Relaxed point defects in Zr2N2S (P63/mmc)

Each is one defect in a periodic cell, named by the atoms that it adds and removes. Nearby atoms may have rearranged, and its site needn't be the most stable one. Unless it was free, the lattice is the bulk crystal's, which may come from another functional.

S in place of one Zr atom (N28S15Zr27, charge -4), loosely relaxed in r2SCAN:
70
Lattice="7.2335 6.2644 0 -1.8084 9.3966 0 0 0 12.871" pbc="T T T"
N -0.001 4.483 0.821
N 3.642 4.148 0.897
N 1.896 7.372 0.891
N 5.772 7.351 0.863
N -0.362 10.468 0.866
N 3.535 10.459 0.897
N 5.433 13.581 0.896
Zr 5.44 5.217 1.299
Zr 1.804 5.258 1.287
Zr 0.001 8.337 1.281
Zr 3.765 8.348 1.285
Zr 1.663 11.457 1.293
Zr 5.414 11.498 1.301
S 0.007 1.833 1.418
S 3.66 6.289 3.204
S 1.756 9.409 3.213
S 1.869 3.184 3.301
S 0.013 6.272 3.261
S 5.346 9.442 3.284
S 3.605 12.522 3.251
S 5.421 15.463 3.408
Zr 0.001 2.055 5.04
Zr 1.814 5.197 5.114
Zr 5.461 5.191 5.141
Zr -0.022 8.318 5.125
Zr 3.611 8.354 5.106
Zr 5.409 11.443 5.131
Zr 1.795 11.498 5.111
N 0.001 4.164 5.563
N 3.64 4.194 5.592
N 1.814 7.298 5.557
N 5.412 7.309 5.563
N -0.001 10.431 5.565
N 3.582 10.442 5.585
N 5.429 13.503 5.641
N -0.001 2.067 7.271
N 1.803 5.213 7.299
N 5.447 5.218 7.327
N 0.003 8.34 7.316
N 3.603 8.339 7.29
N 5.42 11.438 7.324
N 1.797 11.484 7.3
Zr 0 4.152 7.743
Zr 1.809 7.3 7.737
Zr 5.423 7.318 7.727
Zr -0.001 10.446 7.725
Zr 3.618 4.18 7.754
Zr 3.607 10.427 7.755
Zr 5.433 13.543 7.768
S 1.852 3.156 9.578
S 0.007 6.265 9.642
S 3.633 6.276 9.63
S -1.795 9.358 9.621
S 1.824 9.388 9.645
S 5.387 9.41 9.578
S 3.594 12.525 9.646
Zr 5.531 7.349 11.501
Zr -0.101 10.474 11.499
Zr 3.617 4.198 11.61
Zr -0.016 4.251 11.613
Zr 1.887 7.345 11.615
Zr 3.567 10.463 11.62
Zr 5.429 13.606 11.597
N 0 2.176 11.668
N 1.844 5.248 11.96
N 5.426 5.194 11.993
N 0.052 8.328 12.007
N 3.733 8.363 12.009
N 1.696 11.456 12.013
N 5.33 11.509 11.969

S in place of one Zr atom (N28S15Zr27, charge +1, atomic moments summing to 0.6 μB), loosely relaxed in r2SCAN:
70
Lattice="7.2335 6.2644 0 -1.8084 9.3966 0 0 0 12.871" pbc="T T T"
S 0.001 2.092 0.619
N 1.418 1.271 0.849
N 0.002 3.719 0.85
N 5.81 7.528 0.84
N 3.651 4.193 0.906
N 1.818 7.31 0.919
N 3.58 10.464 0.902
N 5.427 13.537 0.908
Zr 1.832 5.175 1.367
Zr 5.493 5.27 1.355
Zr -0.045 8.371 1.36
Zr 3.671 8.373 1.356
Zr 5.415 11.401 1.36
Zr 1.731 11.524 1.358
S 0 6.203 3.139
S 3.669 6.3 3.15
S 1.751 9.427 3.152
S 3.614 12.53 3.204
S 1.863 3.18 3.289
S 5.362 9.42 3.289
S 5.431 15.598 3.29
Zr -0.003 2.089 5.038
Zr 1.824 5.208 5.124
Zr 5.467 5.216 5.13
Zr -0.018 8.35 5.12
Zr 3.62 8.374 5.121
Zr 1.793 11.522 5.128
Zr 5.402 11.454 5.128
N 1.806 7.307 5.53
N 0.005 4.186 5.553
N 3.65 4.21 5.591
N 5.414 7.308 5.557
N -0.001 10.439 5.554
N 3.575 10.452 5.587
N 5.443 13.53 5.588
N -0.004 2.092 7.286
N 1.812 5.225 7.317
N 5.455 5.227 7.333
N 0.005 8.355 7.314
N 3.609 8.355 7.315
N 1.789 11.507 7.331
N 5.413 11.462 7.33
Zr -0.001 4.166 7.71
Zr 1.808 7.309 7.725
Zr 5.433 7.315 7.711
Zr -0.012 10.447 7.71
Zr 3.629 4.188 7.753
Zr 3.6 10.444 7.753
Zr 5.433 13.558 7.753
S 1.817 3.145 9.661
S 0.005 6.286 9.693
S 3.599 6.252 9.7
S -1.797 9.382 9.667
S 1.827 9.385 9.699
S 5.414 9.397 9.659
S 3.621 12.526 9.727
Zr -0.002 4.232 11.439
Zr 5.375 7.275 11.448
Zr 0.047 10.414 11.444
Zr 3.603 4.174 11.606
Zr 1.812 7.313 11.641
Zr 3.625 10.443 11.604
Zr 5.426 13.59 11.611
N -0.001 2.085 11.862
N 1.745 5.2 12.08
N 5.413 5.251 12.052
N 3.657 8.333 12.058
N 0.019 8.402 12.075
N 1.769 11.459 12.059
N 5.477 11.47 12.066

S in place of one Zr atom (N28S15Zr27, charge -1, atomic moments summing to 0.7 μB), loosely relaxed in r2SCAN:
70
Lattice="7.2335 6.2644 0 -1.8084 9.3966 0 0 0 12.871" pbc="T T T"
N 0.016 4.397 0.803
N 5.471 7.287 0.822
N 0.136 10.339 0.821
N 3.634 4.166 0.867
N 1.839 7.324 0.879
S 6.777 8.292 0.899
N 3.612 10.431 0.869
N 5.408 13.576 0.867
Zr 1.816 5.222 1.324
Zr 5.438 5.167 1.336
Zr 0.009 8.359 1.318
Zr 3.601 8.382 1.324
Zr 1.781 11.46 1.322
Zr 5.441 11.491 1.316
S 0.006 6.273 3.237
S 3.641 6.278 3.202
S 1.81 9.392 3.233
S 3.616 12.528 3.227
S 1.836 3.159 3.263
S 5.373 9.425 3.275
S 5.422 15.604 3.279
Zr 0.005 2.086 5.033
Zr 1.82 5.206 5.108
Zr 5.463 5.224 5.117
Zr -0.015 8.345 5.112
Zr 3.617 8.375 5.111
Zr 1.788 11.511 5.111
Zr 5.419 11.461 5.12
N 0.006 4.176 5.561
N 3.647 4.201 5.583
N 1.81 7.305 5.558
N 5.416 7.314 5.554
N -0.001 10.437 5.558
N 3.586 10.462 5.583
N 5.433 13.537 5.593
N 0.001 2.086 7.284
N 1.813 5.214 7.314
N 5.452 5.234 7.317
N -0.004 8.356 7.316
N 3.612 8.363 7.306
N 1.783 11.503 7.318
N 5.424 11.46 7.319
Zr 0.004 4.161 7.729
Zr 3.629 4.185 7.738
Zr 1.805 7.308 7.723
Zr 5.431 7.321 7.705
Zr -0.012 10.445 7.729
Zr 3.601 10.446 7.741
Zr 5.43 13.556 7.745
S 3.621 6.263 9.634
S 3.614 12.533 9.636
S 0.006 0.028 9.687
S 1.772 3.112 9.703
S 0.006 6.26 9.651
S 1.815 9.391 9.661
S 5.443 9.382 9.661
Zr 5.361 7.259 11.437
Zr 3.614 4.163 11.562
Zr 0.004 4.266 11.583
Zr 1.815 7.31 11.562
Zr 0.044 10.407 11.626
Zr 3.62 10.438 11.557
Zr 5.411 13.579 11.555
N 1.854 5.245 11.974
N 5.407 5.229 11.996
N 0 8.297 11.981
N 3.644 8.336 12.004
N 1.832 11.489 11.979
N 5.383 11.506 11.972
N -0.075 2.099 12.131

S in place of one Zr atom (N28S15Zr27, charge -3, atomic moments summing to 0.7 μB), loosely relaxed in r2SCAN:
70
Lattice="7.2335 6.2644 0 -1.8084 9.3966 0 0 0 12.871" pbc="T T T"
N -0.005 4.462 0.814
N 3.651 4.159 0.892
N 1.884 7.371 0.89
N 5.773 7.37 0.853
N 3.536 10.448 0.891
N -0.348 10.458 0.87
N 5.424 13.574 0.89
Zr 5.456 5.227 1.315
Zr 1.797 5.252 1.299
Zr -0.007 8.328 1.3
Zr 3.748 8.358 1.301
Zr 1.679 11.474 1.305
Zr 5.42 11.493 1.306
S 0.018 1.817 1.408
S 3.662 6.291 3.196
S 1.759 9.41 3.204
S 3.604 12.52 3.244
S 1.87 3.188 3.288
S 0.01 6.27 3.253
S 5.354 9.437 3.279
S 5.42 15.467 3.405
Zr -0.001 2.056 5.039
Zr 1.813 5.203 5.114
Zr 5.463 5.194 5.142
Zr -0.025 8.321 5.125
Zr 3.613 8.359 5.106
Zr 5.411 11.442 5.128
Zr 1.796 11.503 5.113
N 0.004 4.159 5.561
N 3.636 4.197 5.591
N 1.813 7.302 5.553
N 5.409 7.308 5.564
N 0.004 10.433 5.561
N 3.583 10.442 5.583
N 5.429 13.499 5.636
N -0.003 2.07 7.271
N 1.801 5.218 7.299
N 5.448 5.219 7.328
N 0 8.344 7.316
N 3.602 8.345 7.291
N 5.42 11.441 7.324
N 1.798 11.489 7.303
Zr 0.002 4.151 7.741
Zr 1.807 7.299 7.734
Zr 5.419 7.314 7.726
Zr -0.003 10.447 7.721
Zr 3.617 4.18 7.755
Zr 3.605 10.429 7.753
Zr 5.432 13.541 7.766
S 1.852 3.157 9.582
S 3.628 6.277 9.632
S -1.797 9.36 9.625
S 5.385 9.413 9.59
S 0.008 6.266 9.653
S 1.82 9.388 9.654
S 3.595 12.524 9.656
Zr 5.527 7.357 11.492
Zr -0.095 10.475 11.491
Zr -0.008 4.242 11.601
Zr 3.627 4.187 11.598
Zr 1.865 7.336 11.606
Zr 3.569 10.448 11.606
Zr 5.423 13.588 11.585
N 0.009 2.176 11.674
N 1.863 5.244 11.969
N 5.432 5.224 12.005
N 0.035 8.342 12.016
N 3.715 8.345 12.018
N 1.705 11.457 12.028
N 5.326 11.503 11.974

Zr in place of one N atom (N27S14Zr29, charge +1), loosely relaxed in r2SCAN:
70
Lattice="7.2335 6.2644 0 -1.8084 9.3966 0 0 0 12.871" pbc="T T T"
N 0.007 4.167 0.874
N 3.622 4.191 0.905
N 1.797 7.318 0.905
N 5.438 7.342 0.865
N 3.623 10.449 0.911
N -0.02 10.461 0.869
N 5.423 13.584 0.899
Zr 0.001 2.094 1.267
Zr 1.819 5.235 1.337
Zr 5.434 5.233 1.339
Zr -0.005 8.355 1.331
Zr 3.601 8.362 1.343
Zr 1.813 11.499 1.347
Zr 5.422 11.495 1.345
S -0.001 0.016 3.186
S 1.792 3.127 3.193
S 0.002 6.238 3.215
S 3.64 6.286 3.21
S 1.778 9.407 3.209
S 5.432 9.387 3.202
S 3.617 12.531 3.203
Zr -0.006 2.083 5.006
Zr 1.836 5.206 5.091
Zr 5.458 5.205 5.081
Zr 0.001 8.319 5.086
Zr 3.617 8.36 5.096
Zr 1.792 11.495 5.082
Zr 5.409 11.455 5.086
N 3.644 4.174 5.496
N 1.825 7.292 5.502
N 3.585 10.439 5.498
N 5.44 13.543 5.496
N 0.009 4.109 5.578
N 5.483 7.331 5.589
N -0.074 10.447 5.572
N 5.448 5.146 7.242
N 0.018 8.267 7.247
N 1.813 11.505 7.245
N 5.358 11.474 7.25
N 1.883 5.224 7.259
N 3.577 8.385 7.256
Zr 3.647 4.165 7.699
Zr 0.014 4.401 7.674
Zr 5.228 7.182 7.686
Zr 1.817 7.286 7.712
Zr 0.168 10.31 7.664
Zr 3.594 10.45 7.706
Zr 5.429 13.531 7.698
Zr 0.008 2.107 9.374
S 5.415 15.394 9.602
S 2.063 3.27 9.672
S 0.01 6.253 9.652
S 3.618 6.276 9.66
S 1.792 9.399 9.655
S 5.172 9.504 9.673
S 3.623 12.528 9.67
Zr 3.636 4.188 11.608
Zr 0.009 4.285 11.624
Zr 1.797 7.324 11.576
Zr 5.327 7.304 11.608
Zr 0.086 10.418 11.609
Zr 3.617 10.464 11.613
Zr 5.411 13.583 11.594
N 0.002 2.101 11.73
N 5.423 5.232 12.037
N 1.827 5.258 12.036
N 0 8.341 12.025
N 3.569 8.365 12.048
N 5.419 11.511 12.045
N 1.831 11.495 12.056

Zr in place of one N atom (N27S14Zr29, charge +3, atomic moments summing to 1.4 μB), relaxed in r2SCAN:
70
Lattice="7.2335 6.2644 0 -1.8084 9.3966 0 0 0 12.871" pbc="T T T"
N 0.012 4.159 0.878
N 3.635 4.19 0.907
N 1.807 7.308 0.904
N 5.438 7.334 0.877
N -0.024 10.443 0.882
N 3.604 10.453 0.908
N 5.426 13.56 0.902
Zr 0.001 2.089 1.309
Zr 1.834 5.232 1.349
Zr -0.001 8.328 1.349
Zr 5.442 5.217 1.354
Zr 3.595 8.368 1.35
Zr 1.811 11.503 1.359
Zr 5.413 11.481 1.355
S 0.001 0.003 3.187
S 1.8 3.134 3.187
S 0.001 6.235 3.22
S 3.642 6.286 3.22
S 1.779 9.41 3.218
S 5.424 9.394 3.191
S 3.617 12.531 3.211
Zr -0.005 2.087 4.944
Zr 1.83 5.223 5.071
Zr 5.448 5.216 5.063
Zr 0 8.331 5.071
Zr 3.609 8.364 5.073
Zr 1.797 11.499 5.061
Zr 5.418 11.466 5.064
N 3.628 4.178 5.501
N 1.816 7.305 5.507
N 3.605 10.447 5.5
N 5.431 13.559 5.502
N 0.011 4.087 5.582
N 5.494 7.35 5.585
N -0.082 10.472 5.575
N 5.425 5.179 7.237
N 1.854 5.254 7.248
N 0.016 8.295 7.246
N 3.57 8.378 7.247
N 1.828 11.494 7.233
N 5.397 11.497 7.237
Zr 3.641 4.172 7.678
Zr 0.015 4.382 7.66
Zr 5.235 7.207 7.666
Zr 1.812 7.305 7.725
Zr 0.164 10.326 7.652
Zr 3.603 10.459 7.679
Zr 5.417 13.546 7.679
Zr 0.012 2.089 9.488
S 2.043 3.276 9.626
S 5.193 9.503 9.628
S 5.416 15.397 9.609
S 0.003 6.26 9.651
S 3.621 6.27 9.654
S 1.803 9.403 9.652
S 3.619 12.528 9.651
Zr 3.647 4.188 11.608
Zr 1.805 7.312 11.566
Zr 3.595 10.465 11.607
Zr 5.415 13.549 11.601
Zr 0.013 4.294 11.656
Zr 5.314 7.272 11.653
Zr 0.095 10.38 11.661
N 0.002 2.092 11.772
N 1.836 5.243 12.034
N 5.435 5.22 12.039
N 0.002 8.323 12.032
N 3.578 8.373 12.039
N 5.412 11.485 12.04
N 1.81 11.501 12.05

Zr in place of one N atom (N27S14Zr29, charge +5), relaxed in r2SCAN:
70
Lattice="7.2335 6.2644 0 -1.8084 9.3966 0 0 0 12.871" pbc="T T T"
N 0.016 4.162 0.887
N 3.649 4.193 0.898
N 1.811 7.302 0.897
N 5.433 7.332 0.886
N -0.023 10.433 0.898
N 3.592 10.458 0.901
N 5.429 13.544 0.896
Zr -0.001 2.087 1.35
Zr 1.854 5.235 1.362
Zr 5.452 5.204 1.369
Zr 0.002 8.3 1.368
Zr 3.579 8.377 1.362
Zr 1.817 11.514 1.376
Zr 5.4 11.474 1.369
S 1.806 3.14 3.179
S 0.003 6.23 3.225
S 3.645 6.29 3.223
S -1.805 9.392 3.182
S 1.777 9.411 3.221
S 5.417 9.397 3.182
S 3.617 12.532 3.213
Zr -0.004 2.09 4.903
Zr 1.828 5.234 5.064
Zr 5.448 5.222 5.051
Zr 0.003 8.332 5.064
Zr 3.605 8.363 5.064
Zr 1.793 11.504 5.05
Zr 5.418 11.466 5.053
N 3.627 4.186 5.501
N 1.814 7.311 5.516
N 3.601 10.451 5.502
N 5.429 13.557 5.504
N 0.012 4.071 5.578
N 5.508 7.363 5.581
N -0.095 10.482 5.572
N 5.423 5.207 7.236
N 1.824 5.258 7.249
N 0.019 8.323 7.248
N 3.585 8.366 7.249
N 1.809 11.491 7.228
N 5.419 11.488 7.235
Zr 0.016 4.341 7.637
Zr 5.272 7.234 7.642
Zr 0.13 10.347 7.632
Zr 3.648 4.187 7.654
Zr 1.81 7.312 7.735
Zr 3.59 10.464 7.653
Zr 5.419 13.538 7.657
S 1.998 3.266 9.536
S 5.237 9.482 9.535
S 5.415 15.434 9.537
S 1.811 9.411 9.643
S 3.617 12.529 9.638
S -0.008 6.264 9.65
S 3.624 6.262 9.651
Zr 0.017 2.083 9.752
Zr 1.808 7.307 11.54
Zr 3.662 4.19 11.6
Zr 3.581 10.473 11.6
Zr 5.415 13.529 11.6
Zr 0.02 4.355 11.708
Zr 5.255 7.241 11.703
Zr 0.144 10.334 11.726
N 0.004 2.087 11.8
N 1.853 5.238 12.026
N 5.445 5.21 12.033
N 0.003 8.302 12.03
N 3.569 8.385 12.03
N 1.807 11.507 12.045
N 5.4 11.475 12.034

Zr in place of one N atom (N27S14Zr29, charge +7), loosely relaxed in r2SCAN:
70
Lattice="7.2335 6.2644 0 -1.8084 9.3966 0 0 0 12.871" pbc="T T T"
N 0.022 4.162 0.898
N 3.654 4.193 0.894
N 1.815 7.302 0.896
N 5.437 7.334 0.894
N -0.026 10.432 0.908
N 3.588 10.456 0.897
N 5.43 13.537 0.893
Zr -0.001 2.088 1.376
Zr 1.865 5.241 1.369
Zr 5.454 5.196 1.376
Zr 0.001 8.292 1.372
Zr 3.573 8.382 1.368
Zr 1.822 11.518 1.382
Zr 5.393 11.476 1.376
S 1.812 3.147 3.181
S 0.007 6.221 3.236
S 3.657 6.294 3.233
S -1.804 9.382 3.184
S 1.76 9.42 3.234
S 5.409 9.4 3.18
S 3.616 12.53 3.214
Zr -0.004 2.089 4.832
Zr 5.453 5.234 5.045
Zr 1.785 11.509 5.046
Zr 5.417 11.458 5.048
Zr 1.825 5.228 5.056
Zr -0.005 8.333 5.059
Zr 3.603 8.365 5.063
N 3.627 4.183 5.494
N 1.806 7.311 5.506
N 3.604 10.45 5.494
N 5.421 13.56 5.497
N 0.012 4.024 5.641
N 5.55 7.396 5.645
N -0.149 10.516 5.647
N 5.402 5.204 7.228
N 1.835 5.271 7.245
N 0.025 8.308 7.247
N 3.56 8.358 7.246
N 1.831 11.475 7.222
N 5.423 11.51 7.229
Zr 3.651 4.174 7.635
Zr 3.603 10.47 7.634
Zr 5.405 13.545 7.64
Zr 0.022 4.432 7.674
Zr 5.187 7.194 7.682
Zr 1.805 7.308 7.739
Zr 0.217 10.293 7.679
S 1.957 3.24 9.423
S 5.277 9.465 9.421
S 5.408 15.481 9.426
S 3.608 6.243 9.643
S -0.016 6.284 9.643
S 1.831 9.406 9.646
S 3.619 12.531 9.629
Zr 0.011 2.084 9.847
Zr 1.81 7.307 11.536
Zr 3.669 4.184 11.598
Zr 3.584 10.48 11.6
Zr 5.414 13.526 11.597
Zr 0.026 4.371 11.738
Zr 5.245 7.231 11.731
N 0.004 2.091 11.822
Zr 0.158 10.323 11.752
N 1.862 5.237 12.013
N 5.45 5.209 12.025
N -0.001 8.296 12.021
N 3.573 8.388 12.017
N 1.806 11.509 12.032
N 5.403 11.471 12.027

Zr in place of one N atom (N27S14Zr29, charge +2, atomic moments summing to 0.7 μB), loosely relaxed in r2SCAN:
70
Lattice="7.2335 6.2644 0 -1.8084 9.3966 0 0 0 12.871" pbc="T T T"
N 0.013 4.167 0.869
N 3.629 4.196 0.906
N 1.797 7.319 0.906
N 5.438 7.341 0.877
N -0.019 10.458 0.877
N 3.621 10.454 0.913
N 5.426 13.577 0.9
Zr 0.003 2.096 1.282
Zr 1.826 5.239 1.341
Zr 5.438 5.231 1.342
Zr -0.004 8.351 1.335
Zr 3.596 8.369 1.349
Zr 5.423 11.492 1.346
Zr 1.817 11.506 1.354
S 0 0.011 3.188
S 1.797 3.132 3.19
S 0.002 6.235 3.219
S 3.638 6.285 3.215
S 1.78 9.413 3.215
S 5.432 9.392 3.197
S 3.617 12.535 3.207
Zr -0.007 2.073 4.975
Zr 1.829 5.213 5.082
Zr 5.445 5.208 5.078
Zr 0 8.327 5.08
Zr 3.608 8.365 5.084
Zr 1.801 11.5 5.073
Zr 5.418 11.456 5.075
N 3.628 4.178 5.502
N 1.816 7.296 5.503
N 3.602 10.447 5.498
N 5.433 13.549 5.498
N 0.014 4.082 5.58
N 5.478 7.338 5.586
N -0.069 10.461 5.573
N 5.429 5.155 7.246
N 0.013 8.282 7.249
N 3.56 8.392 7.25
N 1.833 11.501 7.241
N 5.406 11.476 7.244
N 1.848 5.239 7.257
Zr 3.634 4.167 7.698
Zr 0.023 4.329 7.672
Zr 5.208 7.193 7.676
Zr 1.806 7.296 7.72
Zr 0.176 10.327 7.657
Zr 3.611 10.457 7.695
Zr 5.419 13.529 7.678
Zr -0.008 2.047 9.423
S 0.008 6.249 9.647
S 5.419 15.366 9.585
S 2.033 3.264 9.674
S 3.61 6.275 9.652
S 1.8 9.406 9.651
S 5.19 9.506 9.662
S 3.62 12.525 9.657
Zr 3.643 4.192 11.608
Zr 0.022 4.293 11.632
Zr 1.795 7.327 11.573
Zr 5.316 7.304 11.632
Zr 0.103 10.423 11.633
Zr 3.616 10.467 11.613
Zr 5.413 13.57 11.598
N 0.002 2.094 11.746
N 5.431 5.236 12.033
N 1.835 5.261 12.036
N -0.003 8.347 12.022
N 3.566 8.373 12.049
N 5.424 11.503 12.04
N 1.836 11.504 12.059

Zr in place of one N atom (N27S14Zr29, charge +4, atomic moments summing to 0.7 μB), relaxed in r2SCAN:
70
Lattice="7.2335 6.2644 0 -1.8084 9.3966 0 0 0 12.871" pbc="T T T"
N 0.015 4.164 0.876
N 3.641 4.201 0.9
N 1.801 7.31 0.9
N 5.43 7.338 0.887
N -0.014 10.44 0.905
N 3.599 10.459 0.904
N 5.423 13.554 0.9
Zr 0.002 2.093 1.316
Zr 1.838 5.237 1.349
Zr 5.442 5.219 1.359
Zr -0.003 8.319 1.358
Zr 3.581 8.378 1.357
Zr 1.82 11.518 1.369
Zr 5.409 11.478 1.359
S 1.805 3.142 3.181
S -0.001 6.232 3.226
S 3.639 6.291 3.226
S -1.808 9.396 3.186
S 1.781 9.412 3.225
S 5.422 9.398 3.184
S 3.616 12.536 3.215
Zr 0 2.085 4.912
Zr 1.826 5.227 5.068
Zr 5.443 5.225 5.058
Zr 0 8.334 5.07
Zr 3.603 8.364 5.067
Zr 1.803 11.504 5.055
Zr 5.422 11.459 5.054
N 3.625 4.185 5.506
N 1.808 7.307 5.514
N 3.611 10.446 5.504
N 5.423 13.555 5.503
N 0.014 4.066 5.585
N 5.503 7.365 5.587
N -0.082 10.483 5.574
N 5.419 5.206 7.241
N 1.823 5.253 7.25
N 3.568 8.369 7.246
N 1.838 11.497 7.23
N 5.424 11.482 7.233
N 0.009 8.312 7.25
Zr 0.167 10.344 7.642
Zr 3.645 4.181 7.669
Zr 0.015 4.341 7.653
Zr 5.248 7.235 7.656
Zr 1.802 7.306 7.733
Zr 3.608 10.454 7.673
Zr 5.416 13.529 7.654
Zr 0.054 1.987 9.626
S 2.002 3.289 9.583
S -0.006 6.256 9.647
S 3.618 6.273 9.648
S 1.809 9.41 9.646
S 5.261 9.484 9.596
S 3.617 12.52 9.639
S 5.388 15.357 9.554
Zr 3.654 4.202 11.599
Zr 1.796 7.314 11.554
Zr 3.593 10.472 11.598
Zr 5.412 13.536 11.608
Zr 0.012 4.313 11.667
Zr 5.281 7.279 11.682
Zr 0.124 10.376 11.708
N 0.007 2.085 11.798
N 1.838 5.245 12.026
N 5.441 5.229 12.027
N -0.009 8.323 12.026
N 3.562 8.384 12.037
N 1.815 11.517 12.047
N 5.408 11.481 12.038

Zr in place of one N atom (N27S14Zr29, charge +6, atomic moments summing to 0.5 μB), relaxed in r2SCAN:
70
Lattice="7.2335 6.2644 0 -1.8084 9.3966 0 0 0 12.871" pbc="T T T"
N 0.018 4.162 0.892
N 3.651 4.193 0.896
N 1.813 7.302 0.896
N 5.435 7.333 0.888
N -0.025 10.432 0.902
N 3.59 10.457 0.899
N 5.43 13.541 0.894
Zr -0.002 2.087 1.358
Zr 1.859 5.238 1.364
Zr 5.452 5.2 1.371
Zr 0.002 8.296 1.37
Zr 3.576 8.38 1.364
Zr 1.82 11.516 1.378
Zr 5.396 11.476 1.372
S 1.81 3.144 3.178
S 0.003 6.225 3.232
S 3.651 6.292 3.23
S -1.804 9.387 3.181
S 1.771 9.415 3.228
S 5.413 9.398 3.179
S 3.617 12.532 3.216
Zr -0.004 2.089 4.857
Zr 5.449 5.228 5.049
Zr 1.79 11.505 5.048
Zr 1.826 5.23 5.06
Zr 0 8.333 5.062
Zr 3.605 8.363 5.063
Zr 5.419 11.463 5.051
N 3.626 4.183 5.5
N 1.81 7.311 5.513
N 3.604 10.45 5.501
N 5.424 13.56 5.503
N 0.011 4.043 5.607
N 5.532 7.381 5.61
N -0.122 10.5 5.604
N 5.41 5.21 7.233
N 1.825 5.263 7.248
N 0.022 8.321 7.248
N 3.576 8.358 7.248
N 1.818 11.48 7.226
N 5.424 11.5 7.234
Zr 3.648 4.18 7.646
Zr 3.597 10.466 7.645
Zr 0.019 4.38 7.657
Zr 5.236 7.218 7.663
Zr 1.807 7.311 7.737
Zr 0.167 10.324 7.654
Zr 5.412 13.543 7.65
S 1.982 3.255 9.491
S 5.253 9.474 9.486
S 5.412 15.453 9.492
S -0.011 6.272 9.643
S 3.618 6.254 9.644
S 1.819 9.409 9.639
S 3.618 12.53 9.631
Zr 0.014 2.082 9.803
Zr 1.809 7.307 11.537
Zr 3.665 4.186 11.599
Zr 3.583 10.476 11.6
Zr 5.414 13.528 11.599
Zr 0.023 4.365 11.722
Zr 5.248 7.235 11.715
Zr 0.152 10.327 11.739
N 0.004 2.09 11.808
N 1.857 5.239 12.019
N 5.446 5.209 12.028
N 0.002 8.299 12.025
N 3.571 8.387 12.023
N 1.808 11.506 12.039
N 5.402 11.475 12.03

Zr in place of one S atom (N28S13Zr29, charge +2), relaxed in r2SCAN:
70
Lattice="7.2335 6.2644 0 -1.8084 9.3966 0 0 0 12.871" pbc="T T T"
N 3.549 4.156 0.801
N 1.899 7.293 0.807
N 5.44 7.338 0.837
N 0.003 10.455 0.828
N -0.018 4.197 0.852
N 3.614 10.466 0.855
N 5.422 13.702 1.002
Zr 5.277 5.261 1.133
Zr 0.153 8.386 1.154
Zr 0.01 2.092 1.298
Zr 1.798 5.215 1.259
Zr 3.648 8.377 1.297
Zr 1.787 11.486 1.272
Zr 5.417 11.474 1.266
S 1.786 3.114 3.211
S 0.046 6.328 3.212
S 3.647 6.257 3.212
S 1.808 9.416 3.213
S 5.447 9.413 3.211
S 3.559 12.569 3.212
Zr 5.405 14.231 3.211
Zr 0.009 2.091 5.125
Zr 3.648 8.378 5.13
Zr 1.798 5.216 5.166
Zr 1.788 11.488 5.154
Zr 5.419 11.474 5.159
Zr 5.279 5.263 5.29
Zr 0.15 8.388 5.269
N 5.422 13.697 5.423
N -0.015 4.195 5.572
N 3.55 4.156 5.625
N 1.895 7.294 5.619
N 5.439 7.342 5.589
N 0.004 10.457 5.598
N 3.616 10.465 5.57
N 0.01 2.121 7.32
N 1.795 5.229 7.345
N 3.644 8.392 7.328
N 1.806 11.491 7.336
N 5.417 11.56 7.282
N 5.408 5.244 7.379
N 0.023 8.36 7.366
Zr -0.011 4.208 7.764
Zr 3.584 4.169 7.814
Zr 1.854 7.315 7.805
Zr 5.439 7.363 7.788
Zr -0.003 10.472 7.789
Zr 3.615 10.47 7.767
Zr 5.427 13.613 7.764
S 0.008 0.02 9.649
S 1.797 3.148 9.648
S -0.017 6.284 9.647
S 3.622 6.287 9.649
S 5.435 9.452 9.647
S 3.634 12.545 9.648
S 1.832 9.417 9.65
Zr -0.013 4.209 11.531
Zr 3.583 4.169 11.483
Zr 1.854 7.315 11.492
Zr 5.438 7.365 11.509
Zr -0.005 10.472 11.505
Zr 3.611 10.47 11.53
Zr 5.426 13.612 11.535
N 5.407 5.242 11.915
N 0.023 8.358 11.929
N 0.009 2.124 11.975
N 1.792 5.227 11.952
N 3.646 8.393 11.967
N 1.803 11.49 11.961
N 5.415 11.559 12.014

Zr in place of one S atom (N28S13Zr29, charge +4, atomic moments summing to 1.2 μB), relaxed in r2SCAN:
70
Lattice="7.2335 6.2644 0 -1.8084 9.3966 0 0 0 12.871" pbc="T T T"
N 3.544 4.145 0.788
N -0.027 4.224 0.838
N 1.92 7.291 0.803
N -0.024 10.435 0.844
N 5.47 7.323 0.854
N 3.61 10.463 0.857
N 5.42 13.742 1.046
Zr 5.256 5.259 1.072
Zr 0.18 8.381 1.114
Zr 0.013 2.142 1.244
Zr 1.803 5.215 1.25
Zr 3.664 8.378 1.309
Zr 1.776 11.477 1.276
Zr 5.403 11.47 1.261
S 1.778 3.117 3.211
S 3.684 6.248 3.213
S 0.055 6.338 3.212
S 1.79 9.404 3.212
S 5.458 9.41 3.211
S 3.536 12.541 3.212
Zr 5.378 14.146 3.213
Zr 3.664 8.379 5.117
Zr 0.013 2.142 5.18
Zr 1.804 5.217 5.175
Zr 1.776 11.479 5.15
Zr 5.405 11.47 5.164
Zr 5.258 5.26 5.348
Zr 0.178 8.383 5.309
N 5.422 13.737 5.382
N 3.544 4.145 5.637
N -0.027 4.222 5.587
N 1.918 7.291 5.622
N 5.469 7.324 5.572
N -0.022 10.436 5.581
N 3.611 10.462 5.567
N 0.013 2.143 7.328
N 3.669 8.392 7.321
N 1.787 11.474 7.329
N 5.403 11.589 7.277
N 1.796 5.229 7.352
N 5.401 5.234 7.391
N 0.033 8.344 7.369
Zr -0.017 4.232 7.782
Zr 3.569 4.151 7.83
Zr 1.88 7.31 7.816
Zr 5.445 7.371 7.802
Zr -0.007 10.467 7.802
Zr 3.608 10.467 7.77
Zr 5.427 13.613 7.803
S 0.009 0.028 9.648
S 1.787 3.143 9.648
S -0.015 6.291 9.648
S 3.633 6.285 9.649
S 1.834 9.411 9.65
S 5.433 9.464 9.648
S 3.624 12.539 9.648
Zr -0.018 4.233 11.514
Zr 3.567 4.151 11.466
Zr 1.88 7.311 11.481
Zr 5.444 7.373 11.494
Zr -0.008 10.468 11.494
Zr 3.606 10.469 11.526
Zr 5.427 13.613 11.491
N 1.795 5.227 11.944
N 5.4 5.234 11.902
N 0.031 8.343 11.928
N 0.012 2.144 11.968
N 3.669 8.392 11.975
N 1.785 11.473 11.968
N 5.402 11.589 12.02
